Relaxed structures: R-3m PdCoO2(01-15) on P63/mmc Ru(0001)

1 cell of PdCoO2(01-15) on 3 of Ru(0001), with [2-1-10] along [11-20]; the film is strained by −2.3% and −4.2% in the plane and +3.1% along its normal. The learned potential PET-MAD placed the film on the substrate, for up to three pairs of terminations. DFT then relaxed up to 6 Å on each side of the interface, with the rest of the substrate held and the rest of the film rigid, and the same atoms of each slab alone.

The interface (6 Co, 12 O, 6 Pd and 18 Ru atoms), relaxed in r2SCAN+rVV10:
42
Lattice="2.6992 0 0 -1.3496 7.0126 0 0 0 38.4" pbc="T T F"
Ru 0.001 1.557 7.295
Ru 1.35 3.895 7.295
Ru 0.001 6.232 7.295
Ru 1.35 0.779 9.347
Ru 0 3.117 9.347
Ru 1.35 5.455 9.347
Ru -0.001 1.557 11.498
Ru 1.349 3.895 11.498
Ru -0.001 6.232 11.498
Ru 1.35 0.763 13.624
Ru 0.002 3.127 13.646
Ru 1.35 5.423 13.648
Ru -0.003 1.585 15.69
Ru 1.347 3.868 15.832
Ru -0.004 6.21 15.768
Ru 1.346 0.817 17.684
Ru 1.346 5.44 17.823
Ru -0.015 3.015 18.043
Pd -0.009 6.615 19.769
O -0.002 2.476 20.138
Co 1.348 3.685 20.474
O -0.001 4.896 20.853
Pd -0.003 0.956 21.6
O 1.347 3.72 22.484
Co -0.001 4.992 22.68
O 1.348 6.307 22.835
Pd 1.347 2.191 23.718
O -0.001 5.1 24.581
Co 1.348 6.368 24.741
O 1.348 0.621 24.926
Pd -0.001 3.528 25.787
O 1.349 6.441 26.64
Co 1.347 0.697 26.826
O -0.002 1.96 26.994
Pd 1.347 4.874 27.842
O 1.347 0.768 28.726
Co -0.004 2.036 28.91
O 1.347 3.294 29.044
Pd -0.004 6.157 29.89
O -0.005 2.173 30.784
Co 1.343 3.445 30.869
O -0.005 4.642 31.13

The strained slab of R-3m PdCoO2(01-15) alone (6 Co, 12 O and 6 Pd atoms), relaxed in r2SCAN+rVV10:
24
Lattice="2.6992 0 0 -1.3496 7.0126 0 0 0 25.6" pbc="T T F"
Pd 0.002 6.626 7.073
O -0.004 2.387 7.76
Co 1.345 3.582 8.004
O -0.004 4.883 8.116
Pd -0.002 0.889 9.035
O 1.347 3.747 9.862
Co -0.003 5.013 10.028
O 1.347 6.286 10.214
Pd 1.346 2.182 11.078
O -0.002 5.091 11.931
Co 1.347 6.359 12.108
O 1.347 0.616 12.286
Pd -0.002 3.523 13.152
O 1.348 6.435 14.005
Co 1.346 0.692 14.191
O -0.003 1.954 14.359
Pd 1.347 4.868 15.207
O 1.346 0.763 16.091
Co -0.005 2.03 16.275
O 1.346 3.289 16.409
Pd -0.005 6.151 17.254
O -0.006 2.167 18.149
Co 1.342 3.439 18.234
O -0.006 4.636 18.494

The interface (6 Co, 12 O, 6 Pd and 18 Ru atoms), relaxed in r2SCAN+rVV10:
42
Lattice="2.6992 0 0 -1.3496 7.0126 0 0 0 38.4" pbc="T T F"
Ru 0.001 1.557 7.334
Ru 1.35 3.895 7.334
Ru 0.001 6.232 7.334
Ru 1.35 0.779 9.386
Ru 0 3.117 9.386
Ru 1.35 5.455 9.386
Ru -0.001 1.557 11.538
Ru 1.349 3.895 11.538
Ru -0.001 6.232 11.538
Ru 1.348 0.758 13.68
Ru -0.002 3.119 13.671
Ru 1.361 5.446 13.693
Ru -0.009 1.575 15.771
Ru 1.361 3.892 15.825
Ru 0.038 6.218 15.848
Ru 1.292 0.849 17.799
Ru 0.002 3.107 17.846
Ru 1.476 5.39 17.912
O 0.784 0.969 19.753
Co 0.754 6.737 19.928
O -0.618 5.456 19.994
Pd 0.757 2.586 20.865
O 0.737 6.659 21.823
Co -0.616 5.395 21.953
O 0.735 4.134 22.11
Pd 2.093 1.23 23
O -0.609 5.332 23.84
Co 0.74 4.064 24.018
O 2.091 2.802 24.201
Pd -0.607 6.906 25.057
O 0.742 3.995 25.916
Co 2.09 2.724 26.096
O 0.741 1.455 26.282
Pd 0.742 5.568 27.115
O 2.09 2.652 27.986
Co 0.739 1.383 28.183
O 2.09 0.112 28.355
Pd -0.611 4.281 29.143
O 0.738 1.249 30.093
Co 0.737 6.956 30.215
O -0.611 5.757 30.463
Pd 0.74 3.003 31.1

The strained slab of R-3m PdCoO2(01-15) alone (6 Co, 12 O and 6 Pd atoms), relaxed in r2SCAN+rVV10:
24
Lattice="2.6992 0 0 -1.3496 7.0126 0 0 0 25.6" pbc="T T F"
O 0.752 0.991 7.117
Co 0.752 6.803 7.355
O -0.597 5.519 7.457
Pd 0.752 2.526 8.327
O 0.752 6.679 9.188
Co -0.598 5.414 9.328
O 0.752 4.143 9.514
Pd 2.102 1.236 10.38
O -0.597 5.335 11.245
Co 0.753 4.073 11.406
O 2.102 2.799 11.589
Pd -0.596 6.9 12.451
O 0.753 3.99 13.309
Co 2.101 2.719 13.489
O 0.752 1.45 13.675
Pd 0.753 5.563 14.509
O 2.101 2.647 15.379
Co 0.75 1.378 15.576
O 2.101 0.107 15.748
Pd -0.6 4.275 16.537
O 0.749 1.244 17.487
Co 0.748 6.951 17.609
O -0.6 5.751 17.856
Pd 0.751 2.998 18.494
